Relaxed structures from a DFT study of a vacancy of S beside a vacancy of S across the layer in free-standing monolayer GeS (puckered)

They can include metastable forms and reference structures, such as a clean host or a free molecule. Learned potentials proposed many of the starting structures, and made any amorphous part.

A slab (Ge50S48), relaxed in rev-vdW-DF2:
98
Lattice="18.3517 0 0 0 21.881 0 0 0 19" pbc="T T F"
Ge 0.147 21.682 7.801
Ge 18.318 17.409 8.203
Ge 3.695 17.465 8.249
S 1.845 20.013 8.239
Ge 3.499 0.011 8.267
Ge 11.038 0.138 8.348
Ge 7.255 0.161 8.322
Ge 3.703 13.125 8.317
Ge 7.386 13.101 8.333
Ge 11.015 13.071 8.337
Ge 14.638 13.097 8.336
Ge 18.334 13.128 8.325
Ge 14.68 17.534 8.288
Ge 7.335 17.572 8.304
Ge 11.008 17.619 8.322
Ge 14.818 0.092 8.352
Ge 7.182 4.338 8.373
Ge 11.056 4.359 8.427
Ge 3.272 4.647 8.37
Ge 11.039 8.623 8.388
Ge 3.636 8.748 8.416
Ge 7.348 8.685 8.374
Ge 14.737 8.654 8.419
Ge 18.343 8.737 8.422
S 5.202 2.819 8.522
Ge 14.914 4.388 8.523
S 1.855 15.809 8.471
S 16.448 15.794 8.496
S 16.632 20.286 8.54
S 5.407 20.37 8.503
S 9.14 20.412 8.525
S 12.921 20.374 8.535
S 9.132 2.747 8.581
S 12.995 2.771 8.648
S 9.169 7.001 8.616
S 12.91 6.981 8.647
S 5.467 7.071 8.609
S 9.199 11.423 8.597
S 12.821 11.418 8.608
S 1.845 11.502 8.577
S 5.55 11.471 8.574
S 16.49 11.482 8.591
S 5.554 15.859 8.554
S 12.822 15.948 8.569
S 9.183 15.963 8.565
S 16.582 7.043 8.714
S 16.936 2.772 8.764
S 1.82 7.117 8.802
Ge 0.885 3.451 9.283
Ge 0.687 1.085 10.053
S 18.341 17.928 10.546
S 3.148 0.544 10.588
S 3.629 18.079 10.601
S 14.73 18.137 10.64
S 7.292 18.198 10.638
Ge 1.755 19.676 10.624
S 7.158 0.645 10.675
S 11.03 0.6 10.716
S 14.844 0.554 10.723
S 7.251 4.838 10.743
S 3.565 4.944 10.723
S 7.344 9.248 10.723
S 11.019 9.192 10.734
S 3.698 9.37 10.746
S 3.704 13.686 10.665
S 7.387 13.695 10.68
S 11.002 13.715 10.674
S 14.63 13.683 10.68
S 18.342 13.698 10.67
S 11.006 18.217 10.657
Ge 5.117 2.208 10.828
S 11.023 4.855 10.791
S 14.692 9.272 10.759
S 0.006 9.369 10.75
Ge 1.846 15.342 10.849
Ge 9.089 2.214 10.93
S 14.783 4.884 10.873
Ge 1.851 11.021 10.944
Ge 5.552 10.971 10.938
Ge 5.54 15.331 10.904
Ge 16.484 15.337 10.865
Ge 9.189 15.37 10.91
Ge 12.828 15.355 10.916
Ge 16.621 19.679 10.876
Ge 5.417 19.793 10.854
Ge 12.891 19.821 10.884
Ge 9.142 19.854 10.872
Ge 12.96 2.169 10.989
Ge 5.472 6.534 10.961
Ge 9.143 6.469 10.974
Ge 12.884 6.508 11.016
Ge 9.198 10.862 10.951
Ge 12.833 10.88 10.963
Ge 16.497 10.975 10.957
Ge 16.758 2.15 11.099
S 0.14 4.903 11.084
Ge 16.613 6.519 11.08
Ge 1.844 6.625 11.199

A slab (Ge50S48, charge -1, net moment 1 μB), relaxed in rev-vdW-DF2:
98
Lattice="18.3517 0 0 0 21.881 0 0 0 19" pbc="T T F"
Ge 3.669 4.147 8.02
Ge 14.707 21.616 7.988
Ge 3.565 0.01 8.103
S 16.452 19.965 8.141
Ge 7.404 4.389 8.194
Ge 0.046 17.48 8.228
Ge 7.31 21.832 8.232
Ge 11.008 21.806 8.21
Ge 11.058 4.372 8.264
Ge 14.716 4.45 8.307
Ge 3.655 8.755 8.336
Ge 3.656 17.498 8.328
Ge 14.707 17.587 8.305
Ge 0.146 0.415 8.358
S 5.609 2.734 8.363
S 9.224 2.726 8.434
S 12.91 2.755 8.412
S 16.547 2.813 8.38
Ge 14.723 8.744 8.377
Ge 0.006 8.753 8.357
Ge 7.357 8.787 8.37
Ge 11.046 8.784 8.389
Ge 0.003 13.15 8.372
Ge 3.686 13.13 8.395
Ge 7.34 13.133 8.421
Ge 14.684 13.177 8.392
Ge 7.321 17.542 8.408
Ge 10.991 17.477 8.375
S 12.789 20.108 8.428
Ge 0.164 4.187 8.507
S 5.521 7.14 8.507
Ge 11.008 13.19 8.452
S 1.879 15.8 8.549
S 16.535 15.897 8.517
S 5.479 20.211 8.503
S 9.163 20.199 8.515
S 1.701 20.4 8.532
S 1.815 7.117 8.553
S 9.214 7.146 8.568
S 12.874 7.126 8.602
S 16.548 7.09 8.597
S 1.84 11.506 8.607
S 5.521 11.472 8.631
S 12.846 11.542 8.639
S 16.513 11.522 8.623
S 5.487 15.897 8.628
S 12.818 15.854 8.612
Ge 2.002 2.278 8.727
S 9.181 11.511 8.653
S 9.125 15.863 8.665
S 14.827 0.404 10.324
S 3.375 0.924 10.34
Ge 17.02 1.606 10.405
S 3.653 4.803 10.384
S 11.076 0.535 10.542
Ge 16.581 19.802 10.501
S 7.304 0.56 10.558
S 7.361 4.879 10.566
S 11.044 4.86 10.637
S 0.038 18.075 10.555
Ge 13.035 2.083 10.717
Ge 5.405 2.25 10.723
S 14.716 4.866 10.683
S 0.007 9.296 10.717
S 3.667 9.274 10.702
S 7.348 9.261 10.741
S 14.697 9.307 10.731
S -0.001 13.719 10.717
S 3.674 13.675 10.75
S 14.703 13.747 10.736
S 3.616 18.128 10.665
S 10.999 18.089 10.717
S 14.73 18.119 10.663
Ge 9.192 2.158 10.781
S 0 4.862 10.781
Ge 5.45 6.444 10.807
S 11.033 9.308 10.75
S 7.309 13.687 10.778
S 10.999 13.702 10.812
S 7.3 18.135 10.755
Ge 12.868 19.739 10.82
Ge 1.895 6.445 10.876
Ge 9.194 6.501 10.893
Ge 12.877 6.49 10.941
Ge 1.841 15.349 10.911
Ge 16.534 15.403 10.889
Ge 1.792 19.767 10.855
Ge 5.453 19.794 10.852
Ge 9.174 19.758 10.894
Ge 16.538 6.522 10.951
Ge 1.845 10.923 10.954
Ge 5.505 10.9 10.974
Ge 9.173 10.922 10.994
Ge 16.532 10.946 10.969
Ge 12.867 10.954 10.98
Ge 5.482 15.331 10.984
Ge 9.151 15.337 11.012
Ge 12.848 15.384 10.953

A slab (Ge50S48, charge -2), relaxed in rev-vdW-DF2:
98
Lattice="18.3517 0 0 0 21.881 0 0 0 19" pbc="T T F"
Ge 0.019 4.272 8.038
Ge 14.705 21.572 7.959
S 16.42 2.815 8.119
Ge 14.634 4.46 8.145
S 16.423 19.91 8.15
Ge 11.017 21.731 8.232
Ge 0.126 0.527 8.341
S 12.845 2.766 8.344
Ge 3.678 4.049 8.262
Ge 7.302 4.259 8.339
Ge 10.991 4.37 8.261
Ge 0.037 8.759 8.303
Ge 14.69 8.824 8.349
Ge 0.053 17.497 8.284
Ge 14.725 17.532 8.286
Ge 7.362 21.727 8.329
Ge 3.687 8.732 8.354
Ge 7.318 8.759 8.417
Ge 10.986 8.813 8.397
Ge 0.04 13.148 8.374
Ge 3.697 13.17 8.447
Ge 14.696 13.153 8.37
Ge 11.026 17.374 8.364
S 12.799 20.065 8.437
Ge 3.424 0.243 8.546
S 9.203 2.7 8.516
S 1.86 7.101 8.493
S 16.517 7.169 8.494
Ge 7.304 13.195 8.476
Ge 10.984 13.231 8.477
S 16.561 15.868 8.505
Ge 3.631 17.645 8.455
Ge 7.318 17.63 8.518
S 5.55 20.153 8.541
S 5.582 2.55 8.63
S 5.511 7.093 8.583
S 9.173 7.139 8.598
S 12.834 7.192 8.562
S 1.874 11.515 8.616
S 12.837 11.539 8.6
S 16.56 11.502 8.575
S 12.867 15.748 8.595
S 9.153 15.805 8.631
S 1.894 15.863 8.616
S 9.234 20.1 8.583
Ge 1.716 2.421 8.724
S 5.508 11.507 8.688
S 9.128 11.563 8.675
S 5.436 16.014 8.707
S 1.62 20.495 8.684
Ge 16.932 1.84 10.248
S 14.834 0.456 10.254
S 18.333 4.809 10.444
S 11.143 0.517 10.55
S 14.716 4.878 10.531
Ge 16.543 19.762 10.509
S 3.632 4.79 10.561
S 11.053 4.886 10.627
S 14.733 18.05 10.649
S 18.332 18.053 10.608
S 7.481 0.431 10.691
Ge 13.054 2.102 10.655
S 7.351 4.875 10.681
S 0.024 9.271 10.668
S 3.661 9.257 10.722
S 14.697 9.331 10.707
S 0.016 13.706 10.72
S 14.743 13.665 10.717
S 11.093 17.953 10.715
Ge 1.802 6.393 10.805
Ge 16.572 6.472 10.806
S 7.333 9.276 10.777
S 11.005 9.35 10.751
S 3.665 13.711 10.796
S 11.007 13.675 10.833
S 7.276 13.769 10.824
S 3.547 18.282 10.792
Ge 12.881 19.647 10.82
S 3.788 0.357 10.884
Ge 9.28 2.101 10.855
Ge 5.441 6.441 10.9
Ge 9.19 6.501 10.923
Ge 12.9 6.508 10.882
Ge 16.557 10.937 10.919
Ge 12.863 10.994 10.941
Ge 12.873 15.312 10.94
Ge 16.537 15.36 10.876
S 7.409 18.021 10.853
Ge 5.392 19.989 10.903
Ge 5.552 1.988 11.002
Ge 1.841 10.899 10.953
Ge 5.484 10.897 11.015
Ge 9.151 10.961 11.006
Ge 1.831 15.364 10.957
Ge 5.46 15.408 11.041
Ge 9.153 15.408 10.986
Ge 9.232 19.599 10.963
Ge 1.674 19.829 10.98
